Relaxed surfaces of Al2SiO5 (Cmc21)

Miller indices refer to the conventional cell with roughly a = 14.7 Å, b = 5.7 Å, c = 5.0 Å. A slab's termination, or an adsorbate's site, needn't be the most stable one. Unless it was free, the lattice is the bulk crystal's, which may come from another functional.

A (010) slab (16 Al, 40 O and 8 Si atoms), relaxed in r2SCAN:
64
Lattice="4.9378 0 0 0 14.9113 0 0 0 24.247" pbc="T T F"
O 1.66 0 6.872
O 4.295 3.973 7.273
O 1.454 6.125 7.316
O 1.454 8.787 7.316
O 4.295 10.938 7.273
Al 0.883 4.571 7.573
Al 0.883 10.341 7.573
Si 2.91 0 7.742
Si 1.195 7.456 8.186
O 3.649 1.304 8.268
O 3.649 13.608 8.268
Al 3.512 2.983 8.425
Al 3.512 11.929 8.425
O 1.821 3.562 8.676
O 4.597 7.456 8.72
O 1.821 11.349 8.676
O 2.116 7.456 9.518
O 4.274 3.429 10.037
Si 3.651 7.456 10.046
O 4.274 11.482 10.037
Al 1.045 2.964 10.193
Al 1.045 11.947 10.193
O 1.393 1.334 10.414
O 1.393 13.577 10.414
O 3.902 6.117 10.899
O 3.902 8.794 10.899
Si 1.055 0 11.244
Al 3.523 4.506 11.245
Al 3.523 10.405 11.245
O 1.81 4.023 11.441
O 1.81 10.888 11.441
O 4.421 0 11.646
O 1.952 0 12.601
O 4.279 4.023 12.806
O 4.279 10.888 12.806
Si 3.524 0 13.003
Al 1.054 4.506 13.002
Al 1.054 10.405 13.002
O 1.433 6.117 13.348
O 1.433 8.794 13.348
O 3.862 1.334 13.833
O 3.862 13.577 13.833
Al 3.514 2.964 14.054
Al 3.514 11.947 14.054
O 1.805 3.429 14.21
Si 1.182 7.456 14.201
O 1.805 11.482 14.21
O 4.585 7.456 14.729
O 2.128 7.456 15.527
O 4.29 3.562 15.571
O 4.29 11.349 15.571
Al 1.043 2.983 15.822
Al 1.043 11.929 15.822
O 1.18 1.304 15.979
O 1.18 13.608 15.979
Si 3.664 7.456 16.061
Si 0.441 0 16.505
Al 3.352 4.571 16.674
Al 3.352 10.341 16.674
O 3.923 6.125 16.931
O 3.923 8.787 16.931
O 1.826 3.973 16.974
O 1.826 10.938 16.974
O 4.129 0 17.375

A (021) slab (20 Al, 50 O and 10 Si atoms), relaxed in r2SCAN with the first 31 atoms held:
80
Lattice="9.3753 0 0 2.4828 9.0405 0 0 0 25.8875" pbc="T T F"
O 4.221 0.206 10.892
O 2.88 2.778 10.865
O 10.542 5.025 10.892
O 8.417 6.999 10.865
O 1.319 0.476 11.545
O 11.05 7.895 11.545
Al 2.862 1.132 11.59
Al 10.009 6.58 11.59
Al 2.447 4.201 11.852
Al 7.159 7.793 11.852
O 7.649 2.264 11.97
O 3.635 5.324 12.231
O 5.762 6.945 12.231
O 6.068 4.338 12.381
Si 5.116 5.587 12.794
Si 6.949 3.183 13.112
O 3.333 1.369 13.31
O 1.62 3.617 13.338
O 9.655 6.189 13.31
O 7.941 8.436 13.338
Al 4.925 0.951 14.036
O 5.967 2.266 13.991
O 8.093 3.887 13.991
Al 9.637 4.543 14.036
Al 2.075 2.164 14.298
Al 9.222 7.613 14.298
O 5.049 5.675 14.416
O 0.678 1.316 14.677
O 10.41 8.735 14.677
O 3.468 7.749 14.827
Si 2.515 8.998 15.24
O 5.441 4.521 6.858
O 2.518 6.889 7.154
O 1.702 0.215 7.3
Al 5.818 8.889 7.85
O 5.078 7.134 7.857
Si 3.562 7.874 7.857
Si 5.386 5.415 8.101
Al 2.12 5.586 8.198
O 7.477 8.346 8.44
O 3.736 1.528 8.541
O 1.697 3.84 8.451
O 9.64 5.943 8.631
O 3.846 4.937 8.884
O 6.678 5.675 9.046
Al 3.235 3.181 9.085
Al 8.046 6.703 9.1
O 3.182 7.923 9.432
Al 5.087 0.786 9.466
Al 9.704 4.346 9.461
O 6.245 1.94 9.74
O 8.332 3.484 9.73
O 8.635 0.92 9.934
Si 7.705 2.171 10.368
Si 2.626 8.835 10.693
Si 4.352 6.588 15.586
O 4.57 0.551 15.706
O 2.914 2.851 15.699
O 10.116 4.779 15.706
O 8.337 6.987 15.699
O 3.382 5.655 16.431
O 5.508 7.277 16.431
Al 2.287 4.373 16.583
Al 7.035 7.992 16.583
Al 4.071 1.917 16.75
Al 8.935 5.628 16.75
O 9.33 0.061 16.876
O 5.417 2.986 17.025
O 7.545 4.617 17.03
Si 6.934 3.21 17.196
O 7.845 2.022 17.619
O 3.304 1.342 18.142
O 1.877 3.793 18.125
O 9.699 6.217 18.137
O 7.702 8.231 18.125
Si 8.783 0.781 18.225
Al 1.951 2.201 18.62
Al 9.221 7.747 18.618
O 0.551 1.412 19.131
O 10.345 8.894 19.13

A (111) slab (12 Al, 30 O and 6 Si atoms), relaxed in r2SCAN with the first 18 atoms held:
48
Lattice="7.4895 0 0 -2.117 7.6832 0 0 0 24.6164" pbc="T T F"
O 4.446 0.022 10.451
O 3.676 4.09 10.563
Al 5.343 4.487 11.115
O 0.966 3.392 11.324
O -0.002 7.406 11.654
Al 2.43 4.311 11.822
O 5.304 5.964 11.91
Si 1.61 7.353 11.864
O 5.793 3.163 12.245
O 2.024 5.866 12.305
Al -0.03 2.553 12.546
Si -1.351 7.187 12.531
O -0.069 0.876 12.556
O 4.141 0.777 12.951
O 3.083 3.422 13.244
Al 4.547 2.377 13.254
O -0.926 6.808 14.054
O 0.421 3.193 14.165
O -0.435 4.92 6.992
O 4.15 4.452 7.726
Al 1.003 5.411 7.686
Al 5.702 5.057 8.04
O 1.337 7 8.051
O 5.593 0.698 8.236
O 5.621 6.743 8.585
O 1.593 4.142 8.726
Si 7.048 0.425 8.757
O 3.304 1.851 8.846
Si 4.1 0.485 8.932
Al 3.294 3.563 8.887
O 0.302 1.684 9.26
O -1.171 4.254 9.619
Al 0.344 3.348 9.685
Al 2.082 3.526 14.783
O 5.209 2.266 14.893
O 4.232 6.651 15.237
Al -0.837 3.236 15.52
O 2.166 5.013 15.512
Si -1.682 6.336 15.457
O 6.098 4.794 15.644
Al 4.135 1.156 15.722
O 2.566 1.986 15.705
Si 3.105 6.06 16.369
O 2.158 7.428 16.541
Al 1.17 1.245 16.568
O -1.006 7.271 16.594
O -0.059 2.346 16.736
O 3.798 5.465 17.614

A (010) slab (32 Al, 80 O and 16 Si atoms), relaxed in r2SCAN with the first 64 atoms held:
128
Lattice="9.8756 0 0 0 14.9113 0 0 0 26.1177" pbc="T T F"
O 1.938 7.456 10.711
O 6.876 7.456 10.711
O 4.257 3.481 10.931
O 9.195 3.481 10.931
O 4.257 11.43 10.931
O 9.195 11.43 10.931
Al 1.02 2.962 11.098
Al 5.958 2.962 11.098
Si 3.507 7.456 11.13
Si 8.445 7.456 11.13
Al 1.02 11.949 11.098
Al 5.958 11.949 11.098
O 1.357 1.337 11.342
O 6.295 1.337 11.342
O 1.357 13.574 11.342
O 6.295 13.574 11.342
O 3.826 6.119 11.96
O 8.764 6.119 11.96
O 3.826 8.793 11.96
O 8.764 8.793 11.96
Si 1.038 0 12.172
Si 5.976 0 12.172
Al 3.489 4.494 12.204
Al 8.427 4.494 12.204
Al 3.489 10.418 12.204
Al 8.427 10.418 12.204
O 1.788 3.975 12.371
O 6.726 3.975 12.371
O 1.788 10.937 12.371
O 6.726 10.937 12.371
O 4.407 0 12.591
O 9.345 0 12.591
O 1.938 0 13.527
O 6.876 0 13.527
O 4.257 3.975 13.747
O 9.195 3.975 13.747
O 4.257 10.937 13.747
O 9.195 10.937 13.747
Si 3.507 0 13.946
Si 8.445 0 13.946
Al 1.02 4.494 13.914
Al 5.958 4.494 13.914
Al 1.02 10.418 13.914
Al 5.958 10.418 13.914
O 1.357 6.119 14.158
O 6.295 6.119 14.158
O 1.357 8.793 14.158
O 6.295 8.793 14.158
O 3.826 1.337 14.776
O 8.764 1.337 14.776
O 3.826 13.574 14.776
O 8.764 13.574 14.776
Al 3.489 2.962 15.02
Al 8.427 2.962 15.02
Si 1.038 7.456 14.988
Si 5.976 7.456 14.988
Al 3.489 11.949 15.02
Al 8.427 11.949 15.02
O 1.788 3.481 15.186
O 6.726 3.481 15.186
O 1.788 11.43 15.186
O 6.726 11.43 15.186
O 4.407 7.456 15.407
O 9.345 7.456 15.407
O 8.849 0 6.865
O 4.334 3.899 8.152
O 9.131 4.009 8.186
O 9.131 10.903 8.186
O 4.334 11.012 8.152
Si 9.277 0 8.338
O 1.152 0 8.486
Al 5.838 4.534 8.515
O 1.374 6.147 8.455
O 6.307 6.136 8.47
O 1.374 8.764 8.455
O 6.307 8.775 8.47
Al 5.838 10.377 8.515
Al 0.763 4.597 8.559
Al 0.763 10.314 8.559
Si 2.593 0 9.029
O 3.438 1.314 9.16
O 3.438 13.597 9.16
O 8.915 1.297 9.277
Al 8.46 2.902 9.328
Al 3.471 3.026 9.331
Si 1.058 7.456 9.337
Si 5.991 7.456 9.34
Al 3.471 11.885 9.331
Al 8.46 12.009 9.328
O 8.915 13.614 9.277
O 6.749 3.461 9.568
O 1.78 3.565 9.58
O 1.78 11.346 9.58
O 6.749 11.45 9.568
O 4.424 7.456 9.777
O 9.366 7.456 9.777
O 1.961 7.456 16.339
O 6.896 7.456 16.342
O 4.246 3.549 16.529
O 4.246 11.363 16.529
O 9.215 3.482 16.563
O 9.215 11.43 16.563
Al 5.939 2.943 16.8
Al 1.048 2.994 16.788
Si 3.528 7.456 16.783
Si 8.463 7.456 16.777
Al 1.048 11.917 16.788
Al 5.939 11.968 16.8
O 5.952 1.285 16.949
O 5.952 13.626 16.949
O 1.402 1.319 16.981
O 1.402 13.593 16.981
Si 2.231 0 17.144
O 3.715 0 17.536
Al 3.313 4.578 17.598
Al 8.23 4.564 17.57
O 8.79 6.137 17.642
O 8.79 8.775 17.642
Al 3.313 10.334 17.598
Al 8.23 10.347 17.57
O 3.845 6.154 17.673
O 3.845 8.757 17.673
Si 5.467 0 17.841
O 6.722 3.973 17.93
O 6.722 10.939 17.93
O 1.802 3.969 17.969
O 1.802 10.942 17.969
O 5.671 0 19.361
